Relaxed structures: amorphous Si32Ge13Te55

A learned potential made each cell by melting and quenching, and DFT then relaxed it at 0 K.

A cell of the glass, with its volume free (13 Ge, 32 Si and 55 Te atoms), relaxed in r2SCAN+rVV10:
100
Lattice="14.7979 0 0 0 14.7979 0 0 0 14.7979" pbc="T T T"
Si 3.117 6.108 0.059
Si 13.393 7.424 0.095
Te 14.119 0.985 0.194
Si 7.306 6.529 0.204
Te 12.014 11.697 0.206
Ge 7.742 2.722 0.51
Si 14.248 5.298 0.586
Te 5.2 9.894 0.611
Ge 8.605 13.573 0.699
Si 5.229 5.716 0.95
Te 11.015 7.694 0.864
Si 7.541 8.849 0.854
Si 5.403 3.386 0.978
Si 2.265 11.679 1.096
Si 14.759 8.902 1.218
Te 8.623 4.949 1.685
Si 1.44 5.787 1.758
Te 12.464 4.166 1.995
Si 13.508 10.719 1.967
Te 8.146 0.919 2.343
Te 0.297 12.591 2.47
Ge 3.814 10.788 2.872
Te 8.031 9.937 3.109
Te 5.236 6.933 3.184
Te 1.21 7.879 3.151
Te 4.923 13.252 3.172
Te 5.275 2.655 3.421
Te 1.623 3.771 3.44
Si 12.369 10.325 3.956
Ge 10.296 9.047 4.147
Te 13.609 0.889 4.219
Ge 13.808 3.53 4.164
Te 10.123 13.654 4.16
Te 9.944 2.954 4.588
Si 5.03 4.894 4.597
Te 10.437 6.585 4.786
Si 11.267 0.89 5.172
Si 11.649 12.061 5.347
Ge 2.85 4.947 5.628
Te 13.867 9.108 5.568
Te 2.514 11.272 5.59
Si 4.708 12.636 5.576
Te 2.256 1.034 6.388
Te 6.743 4.973 6.441
Te 6.967 11.795 6.375
Te 13.334 4.616 6.5
Te 10.144 10.354 6.651
Te 1.651 6.96 6.837
Te 13.493 13.027 6.814
Si 11.039 3.479 6.87
Si 2.895 9.208 7.069
Ge 4.353 14.424 7.137
Te 6.504 1.085 7.231
Si 2.96 3.237 7.354
Ge 9.798 7.166 7.382
Te 5.176 8.26 7.445
Si 12.443 9.608 7.613
Te 11.222 1.095 7.686
Ge 5.336 3.3 7.908
Si 6.332 10.283 8.357
Te 9.688 4.697 8.568
Te 12.208 7.412 8.689
Te 1.803 10.072 9.141
Te 12.73 11.622 9.115
Si 3.958 13.523 9.322
Te 1.562 3.746 9.382
Te 1.507 12.917 9.579
Te 8.179 9.216 9.739
Si 5.455 11.803 9.893
Te 7.721 12.91 10.302
Te 5.605 4.229 10.414
Te 2.501 7.301 10.843
Ge 6.539 7.255 10.784
Te 4.446 0.632 10.921
Te 13.324 1.398 10.889
Si 3.197 4.868 10.987
Te 8.489 1.87 11.146
Te 13.893 5.837 11.419
Te 1.153 0.69 11.505
Si 6.832 0.008 11.664
Te 11.385 8.974 11.751
Ge 4.585 8.373 12.042
Te 4.526 11 12.08
Te 0.233 10.107 12.354
Si 13.563 8.044 12.628
Te 8.13 6.124 12.673
Si 13.4 2.528 13.131
Si 2.499 4.465 13.248
Te 11.185 3.894 13.263
Si 0.082 4.381 13.289
Ge 0.263 13.737 13.399
Si 9.368 2.11 13.519
Te 8.368 10.25 13.718
Te 10.53 14.766 14.03
Si 10.785 9.683 14.104
Te 6.434 14.536 14.107
Si 3.493 8.339 14.224
Te 2.806 13.615 14.396
Ge 1.586 9.807 14.547
Te 3.292 2.468 14.622

A cell of the glass, with its volume free (13 Ge, 32 Si and 55 Te atoms), relaxed in r2SCAN+rVV10:
100
Lattice="14.876 0 0 0 14.876 0 0 0 14.876" pbc="T T T"
Te 0.021 3.166 0.205
Ge 11.668 11.693 0.165
Ge 3.201 7.932 0.638
Te 9.563 4.815 0.662
Te 5.111 6.054 0.702
Te 0.976 6.644 0.822
Si 12.353 9.482 1.069
Si 3.762 3.916 1.185
Te 12.783 13.674 1.428
Si 6.766 1.767 1.452
Si 8.986 2.514 1.543
Si 1.55 4.388 1.83
Te 12.991 2.366 1.998
Te 14.687 9.898 2.056
Te 6.867 14.243 2.138
Ge 11.429 4.392 2.463
Te 6.19 9.302 2.531
Te 1.976 13.219 2.506
Si 14.479 12.334 2.739
Ge 3.579 9.218 2.766
Te 5.381 3.189 3.041
Si 11.66 8.333 3.007
Te 13.034 6.218 3.413
Te 9.273 7.582 3.351
Te 9.955 2.669 3.879
Si 3.036 11.378 3.898
Te 9.849 12.507 3.9
Te 1.034 3.444 4.092
Te 2.552 7.337 4.324
Si 6.372 10.309 4.789
Te 5.108 12.47 4.887
Si 11.96 9.477 5.018
Te 6.291 6.381 5.088
Te 13.95 13.063 5.129
Ge 3.447 3.287 5.22
Si 8.559 10.808 5.297
Si 11.804 11.779 5.36
Si 9.761 8.841 5.495
Te 3.16 0.786 6.013
Te 1.77 10.831 6.001
Si 5.76 8.556 6.245
Ge 3.318 8.725 6.425
Te 13.55 8.448 6.65
Te 6.659 2.791 6.729
Ge 5.021 4.878 6.923
Te 11.523 0.812 6.972
Te 9.507 5.287 7.011
Te 7.944 14.161 6.98
Te 13.765 4.572 7.129
Si 8.691 11.771 7.377
Si 9.377 7.769 7.552
Si 11.071 11.787 7.594
Si 4.867 1.352 7.776
Si 7.142 8.371 8.107
Si 11.544 4.652 8.339
Te 2.223 4.095 8.531
Ge 12.449 9.975 8.465
Te 2.159 7.84 8.611
Te 0.373 0.529 8.766
Ge 11.612 13.795 8.753
Te 5.968 14.306 8.935
Si 11.497 2.375 8.955
Te 7.109 10.765 9.067
Te 14.82 11.305 9.293
Si 14.711 4.086 9.435
Te 6.244 6.376 9.429
Ge 10.949 8.275 9.399
Si 13.805 13.616 9.731
Te 3.979 2.442 9.883
Si 13.633 2.055 9.98
Si 11.798 6.138 10.155
Te 9.404 1.958 10.283
Si 4.023 7.355 10.299
Te 3.766 11.244 10.386
Te 9.913 14.159 10.727
Te 14.194 6.045 10.993
Te 9.573 9.564 11.174
Si 1.507 11.36 11.473
Si 4.656 9.18 11.649
Te 10.078 5.419 11.811
Te 3.16 5.674 11.945
Si 13.884 13.845 12.063
Te 13.223 1.381 12.419
Te 12.465 11.804 12.536
Te 1.444 13.594 12.628
Ge 6.668 10.279 12.804
Te 7.086 3.786 12.91
Ge 5.722 6.173 12.891
Te 0.852 9.455 12.929
Ge 9.957 7.791 12.99
Te 6.58 14.573 12.95
Si 3.317 9.329 13.542
Si 5.978 1.891 14.097
Te 12.33 7.656 14.188
Te 3.466 2.122 14.321
Te 7.828 8.223 14.388
Te 4.634 11.27 14.436
Te 10.079 0.912 14.768
Te 9.038 11.712 14.752
Si 8.216 14.099 14.866

A cell of the glass, with its volume free (13 Ge, 32 Si and 55 Te atoms), relaxed in r2SCAN+rVV10:
100
Lattice="14.6948 0 0 0 14.6948 0 0 0 14.6948" pbc="T T T"
Te 5.47 1.693 0.078
Ge 0.243 14.004 0.226
Te 8.863 2.879 0.399
Si 3.546 5.882 0.563
Te 8.23 13.727 0.932
Si 10.523 9.486 0.987
Te 12.082 0.31 1.168
Te 12.497 7.945 1.408
Te 4.537 8.037 1.424
Si 8.388 8.56 1.631
Te 4.147 12.653 1.597
Ge 1.484 12.384 1.724
Si 9.685 0.941 1.797
Ge 9.923 4.813 1.798
Te 0.698 9.956 2.037
Te 3.528 3.884 2.143
Te 1.229 1.076 2.604
Te 11.29 11.297 2.558
Te 13.62 4.11 2.731
Te 8.076 6.343 2.833
Si 13.47 1.603 2.872
Si 8.969 12.234 2.851
Te 7.357 10.309 3.187
Te 6.931 2.698 3.602
Te 1.5 6.854 3.639
Si 11.336 4.373 3.745
Si 8.972 1.216 4.015
Te 0.643 13.334 4.177
Si 2.887 4.954 4.372
Te 4.486 0.033 4.597
Te 3.881 10.825 4.691
Ge 1.429 9.42 4.757
Si 10.69 2.455 5.032
Te 8.742 13.585 4.991
Te 11.273 6.501 5.131
Te 12.731 0.978 5.215
Si 2.886 12.954 5.466
Te 4.912 5.77 5.657
Ge 6.064 3.452 5.95
Te 1.707 3.323 5.978
Te 14.179 11.132 6.261
Te 7.6 7.625 6.406
Te 10.309 10.593 6.635
Te 3.921 1.811 6.746
Te 14.392 6.552 7.016
Ge 10.054 3.293 7.182
Si 10.711 5.56 7.431
Te 2.82 8.721 7.444
Si 7.719 3.069 7.721
Si 2.575 12.639 7.81
Ge 8.013 9.928 7.897
Te 7.123 0.612 7.956
Si 1.272 10.693 7.97
Te 11.139 14.303 8.233
Si 8.721 6.51 8.3
Ge 11.464 9.001 8.324
Si 12.775 5.47 8.618
Te 4.976 12.277 8.574
Si 11.348 2.057 8.799
Si 1.454 7.006 8.754
Te 13.662 3.121 8.949
Te 1.336 14.348 9.235
Te 7.271 4.748 9.546
Si 8.938 14.316 9.525
Te 2.798 5.043 9.632
Te 12.556 11.212 9.786
Te 9.232 8.399 9.931
Si 0.181 10.278 10.057
Te 8.5 11.968 10.263
Te 5.003 2.091 10.433
Te 5.154 8.293 10.406
Si 0.379 8.008 10.573
Te 12.798 6.892 10.878
Si 4.353 12.34 11.005
Si 11.028 1.933 11.08
Si 2.218 13.325 11.384
Si 3.683 6.553 11.465
Te 8.818 0.957 11.679
Te 10.558 4.318 11.678
Te 13.097 0.654 11.852
Si 0.994 11.415 11.92
Si 4.685 10.196 11.97
Ge 12.075 12.883 11.981
Si 1.812 7.6 12.404
Te 5.897 13.646 12.488
Ge 4.284 2.862 12.716
Ge 12.967 4.792 12.774
Ge 9.645 12.466 12.789
Te 1.712 2.394 13.115
Ge 4.681 5.251 13.231
Te 10.465 9.862 13.187
Te 7.155 6.037 13.396
Te 2.536 9.893 13.411
Si 2.075 14.61 13.373
Te 6.604 10.442 13.565
Te 13.846 11.688 13.637
Si 4.215 14.26 14.289
Te 1.129 6.184 14.367
Te 11.121 6.159 14.484
Si 6.683 8.174 14.692

A cell of the glass, with its volume free (13 Ge, 32 Si and 55 Te atoms), relaxed in r2SCAN+rVV10:
100
Lattice="14.8283 0 0 0 14.8283 0 0 0 14.8283" pbc="T T T"
Si 2.348 7.702 0.02
Te 3.761 13.017 0.009
Si 6.125 8.179 0.346
Si 3.313 2.078 0.403
Si 3.276 5.646 0.667
Si 5.604 5.966 0.867
Te 10.054 2.458 1.136
Te 7.283 11.681 1.077
Te 5.611 1.592 1.303
Si 10.215 4.96 1.49
Te 0.511 8.007 1.78
Si 12.494 12.926 2.015
Si 7.085 9.382 2.096
Te 14.101 0.032 2.167
Te 10.093 13.741 2.259
Te 1.998 2.334 2.593
Te 1.76 5.242 2.673
Ge 3.673 13.467 2.657
Te 9.349 8.485 2.774
Te 12.251 5.627 2.903
Si 8.712 6.012 3.033
Si 9.989 1.225 3.323
Te 6.214 5.633 3.266
Te 2.014 11.437 3.327
Ge 5.897 12.34 3.253
Ge 4.291 1.022 3.588
Te 5.397 9.822 3.904
Te 12.847 11.303 3.935
Te 7.654 1.169 4.332
Si 0.194 12.263 4.83
Si 11.475 4.356 4.931
Te 11.778 1.825 4.993
Ge 7.409 13.426 5.024
Ge 9.643 12.213 5.331
Te 9.101 5.041 5.354
Te 0.314 14.679 5.568
Te 0.546 7.705 5.953
Te 3.995 5.118 6.238
Te 0.367 3.699 6.528
Te 8.23 10.248 6.459
Te 11.41 8.642 6.603
Ge 12.895 4.933 6.79
Te 3.702 12.503 6.76
Si 1.717 5.753 7.069
Ge 6.031 13.774 7.107
Te 5.459 1.485 7.228
Te 0.017 11.262 7.238
Si 13.249 7.242 7.309
Te 10.751 13.356 7.48
Te 5.63 8.404 7.604
Si 0.447 13.704 7.919
Ge 2.552 10.105 7.978
Ge 3.035 1.597 8.24
Si 4.624 6.25 8.431
Te 9.111 1.502 8.462
Si 2.67 14.027 8.507
Te 11.671 3.76 8.751
Si 8.125 10.951 8.888
Te 9.229 7.226 9.084
Si 6.82 12.928 9.223
Te 2.31 6.51 9.435
Si 7.239 8.845 9.536
Si 10.24 11.847 9.488
Te 13.527 14.49 9.545
Te 13.668 7.163 9.881
Te 5.82 4.652 9.956
Si 8.159 14.649 10.098
Te 12.128 10.408 10.272
Te 1.838 10.834 10.533
Ge 8.851 3.017 10.614
Si 13.08 4.781 10.576
Si 2.986 13.065 10.602
Te 0.455 3.451 10.72
Ge 8.194 5.41 10.711
Te 3.703 1.87 10.826
Si 0.033 0.975 11.262
Te 5.394 12.715 11.335
Te 5.604 8.482 11.424
Te 9.977 13.499 11.4
Ge 10.77 8.397 11.468
Si 2.185 0.117 11.823
Te 7.131 1.352 11.826
Te 10.746 2.429 12.318
Si 11.991 4.599 12.73
Te 0.935 7.734 12.787
Te 9.005 10.079 12.768
Si 8.383 6.124 13.041
Si 7.389 8.235 13.2
Te 13.424 0.722 13.323
Te 2.925 3.985 13.652
Si 10.519 5.905 14.077
Si 2.405 0.18 14.177
Te 6.942 4.413 14.217
Te 0.339 11.84 14.321
Te 13.835 4.172 14.415
Te 11.774 8.092 14.413
Ge 14.058 6.801 14.567
Te 4.046 9.502 14.634
Te 12.393 11.853 14.558
Si 0.268 14.322 14.728

A cell of the glass, with its volume free (13 Ge, 32 Si and 55 Te atoms), relaxed in r2SCAN+rVV10:
100
Lattice="14.7693 0 0 0 14.7693 0 0 0 14.7693" pbc="T T T"
Te 8.007 12.818 0.027
Te 12.418 3.898 0.11
Ge 1.039 13.091 0.142
Te 5.532 1.199 0.18
Si 13.121 10.953 0.23
Te 6.93 5.45 0.294
Si 4.514 6.074 0.291
Te 0.804 10.491 0.743
Si 5.716 10.26 0.969
Si 10.032 9.566 1.187
Te 3.938 8.378 1.291
Ge 8.004 10.806 1.626
Ge 9.393 0.836 1.887
Te 3.117 4.907 1.941
Te 9.71 7.231 1.941
Te 0.08 1.618 2.033
Ge 6.997 14.4 2.024
Ge 3.823 2.194 2.193
Te 4.371 12.018 2.228
Ge 12.413 7.624 2.372
Ge 1.523 14.186 2.402
Te 9.96 3.374 2.46
Te 12.02 10.51 2.547
Te 11.366 14.189 3.013
Te 6.295 2.873 3.216
Te 0.78 7.966 3.945
Te 0.313 12.369 3.916
Te 13.384 4.607 4.081
Te 8.043 11.686 4.09
Ge 2.913 0.562 4.206
Si 0.303 2.76 4.292
Si 5.56 12.13 4.444
Si 11.387 3.092 4.546
Te 4.942 7.07 4.633
Te 11.62 7.633 4.947
Si 12.008 0.821 4.974
Si 4.86 14.299 5.138
Si 6.302 1.376 5.247
Te 2.468 3.531 5.412
Si 1.163 14.152 5.484
Si 14.262 1.027 5.563
Si 2.68 7.682 5.603
Si 13.91 7.987 5.895
Te 8.45 0.265 5.984
Ge 5.11 10.642 6.324
Te 10.104 4.183 6.498
Si 5.988 8.418 6.51
Te 8.413 8.052 6.559
Si 2.012 5.771 6.764
Te 5.688 3.107 6.975
Te 2.754 9.768 7.056
Te 14.043 10.208 7.117
Si 11.491 0.641 7.279
Si 4.408 14.085 7.429
Si 9.565 1.947 7.517
Te 14.416 6.115 7.555
Te 10.129 11.424 7.606
Te 1.967 13.413 7.763
Te 13.736 1.627 7.979
Te 5.884 12.223 8.281
Si 5.168 7.54 8.539
Si 11.951 9.853 8.498
Si 4.853 1.355 8.608
Si 11.196 13.5 8.628
Te 3.508 5.63 8.813
Te 11.204 7.509 8.844
Ge 8.687 8.66 9.194
Te 7.196 6.278 9.639
Te 2.587 1.903 9.659
Te 13.425 13.017 9.743
Si 8.771 1.809 9.758
Ge 12.311 3.756 9.843
Si 6.454 1.5 10.322
Te 5.143 9.344 10.351
Te 9.545 14.281 10.427
Si 12.502 10.805 10.554
Te 14.404 5.464 11.033
Te 9.742 3.799 11.27
Te 13.052 1.735 11.484
Te 14.629 9.792 11.526
Te 6.139 14.059 11.552
Te 5.752 3.482 11.712
Si 5.983 7.357 11.679
Si 3.538 2.265 11.95
Te 10.476 11.196 12.082
Si 13.931 7.556 12.481
Te 3.783 6.407 12.598
Te 2.265 13.437 12.629
Si 4.249 0.238 12.94
Si 11.288 2.553 13.062
Te 11.511 7.383 13.071
Te 5.128 10.929 13.418
Ge 14.648 4.464 13.478
Te 7.563 7.746 13.633
Ge 2.995 9.175 13.56
Te 1.877 2.715 13.788
Si 11.338 9.74 13.94
Te 9.846 0.752 14.002
Te 13.282 13.324 14.17
Te 0.57 6.858 14.503

A cell of the glass, with its volume free (13 Ge, 32 Si and 55 Te atoms), relaxed in r2SCAN+rVV10:
100
Lattice="14.8874 0 0 0 14.8874 0 0 0 14.8874" pbc="T T T"
Si 13.614 10.945 0.052
Si 8.431 12.071 0.091
Ge 14.758 3.937 0.204
Si 7.079 7.335 0.245
Te 4.788 10.454 0.586
Te 0.885 9.899 0.856
Te 1.961 2.727 1.078
Te 3.578 6.695 1.123
Si 8.132 14.115 1.182
Si 14.563 7.697 1.303
Ge 4.287 4.113 1.514
Te 12.486 4.315 1.51
Si 5.845 14.346 1.644
Si 11.636 2.005 1.691
Te 7.878 5.395 1.698
Te 12.072 7.934 1.682
Si 6.758 9.118 1.762
Te 8.859 10.448 1.989
Si 11.749 13.686 2.014
Te 2.055 13.636 2.204
Ge 4.427 12.518 2.29
Te 12.538 11.379 2.406
Te 13.469 0.564 2.608
Si 9.649 14.33 2.979
Te 9.633 1.986 3.247
Te 5.365 1.102 3.467
Te 0.476 6.934 3.56
Si 6.482 5.933 3.817
Si 3.032 0.188 4.084
Te 6.347 8.442 4.138
Te 4.38 4.671 4.233
Ge 12.809 7.541 4.173
Te 4.562 11.5 4.641
Te 1.76 2.206 4.831
Te 9.061 13.237 5.139
Te 11.103 9.61 5.436
Te 12.193 5.225 5.454
Te 8.298 5.112 5.561
Te 0.593 10.361 5.579
Ge 11.64 12.446 5.569
Si 3.279 13.404 5.76
Te 14.433 14.369 6.105
Te 11.188 2.376 6.546
Si 1.231 12.516 6.706
Te 5.281 14.016 7.181
Ge 1.553 1.037 7.321
Te 5.203 3.116 7.343
Si 11.492 6.504 7.488
Ge 7.812 3.192 7.646
Te 0.828 6.792 7.569
Si 12.064 8.753 7.596
Ge 9.018 6.663 7.682
Te 7.664 8.935 7.659
Ge 14.478 9.088 7.674
Si 12.734 1.821 8.345
Te 11.534 12.603 8.296
Si 13.223 14.415 8.344
Te 0.006 3.019 8.364
Te 4.433 10.195 8.913
Te 4.613 6.489 9.109
Ge 1.097 12.151 9.101
Si 4.367 14.109 9.468
Te 12.53 5.609 9.604
Si 2.153 6.86 9.737
Si 5.062 2.603 9.799
Te 8.24 5.266 9.816
Te 10.881 9.277 9.776
Ge 14.657 10.226 9.82
Te 8.071 12.534 9.827
Ge 6.875 10.19 9.924
Si 3.288 12.148 9.999
Te 14.858 14.204 10.225
Te 3.085 1.179 10.408
Te 11.024 1.923 10.499
Si 10.541 4.503 10.62
Te 7.178 1.509 10.744
Si 4.48 4.639 10.842
Si 6.255 14.019 10.8
Ge 12.561 10.998 11.087
Te 2.016 4.838 11.294
Te 1.168 8.609 11.274
Si 6.769 9.539 12.326
Te 4.498 8.467 12.473
Te 3.033 12.256 12.491
Si 11.864 2.562 12.896
Si 5.344 13.303 12.879
Te 14.347 2.401 12.975
Te 5.759 4.449 13.017
Te 10.713 4.814 13.116
Te 12.756 9.281 13.239
Te 10.182 12.345 13.201
Te 8.677 8.168 13.283
Si 6.522 11.469 13.768
Te 14.094 13.22 13.942
Te 0.07 6.325 14.102
Si 5.136 6.661 14.079
Te 8.431 1.084 14.346
Te 4.797 0.358 14.407
Si 10.962 1.135 14.488
Si 11.725 13.826 14.561
